Relaxed surfaces of LaCsO2 (P-3m1)

Miller indices refer to the conventional cell with roughly a = 4.0 Å, c = 12.5 Å. A slab's termination, or an adsorbate's site, needn't be the most stable one. Unless it was free, the lattice is the bulk crystal's, which may come from another functional.

A (0001) slab (2 Cs, 2 La and 4 O atoms), relaxed in r2SCAN:
8
Lattice="3.9596 0 0 -1.9798 3.4291 0 0 0 25.696" pbc="T T F"
Cs 1.98 1.143 8.19
O 0 0 9.784
La 0 2.286 11.303
O 1.98 1.143 11.961
O 0 2.286 13.735
La 1.98 1.143 14.393
O 0 0 15.912
Cs 0 2.286 17.506

A (0001) slab (4 Cs, 4 La and 8 O atoms), relaxed in r2SCAN with the first 10 atoms held:
16
Lattice="3.9596 0 0 -1.9798 3.4291 0 0 0 38.9877" pbc="T T F"
O 1.98 1.143 11.961
O 0 2.286 13.735
La 1.98 1.143 14.393
O 0 0 15.912
Cs 0 2.286 17.506
Cs 1.98 1.143 21.482
O 0 0 23.076
La 0 2.286 24.595
O 1.98 1.143 25.252
O 0 2.286 27.027
Cs 1.98 1.143 8.19
O 0 0 9.784
La 0 2.286 11.303
La 1.98 1.143 27.685
O 0 0 29.204
Cs 0 2.286 30.798
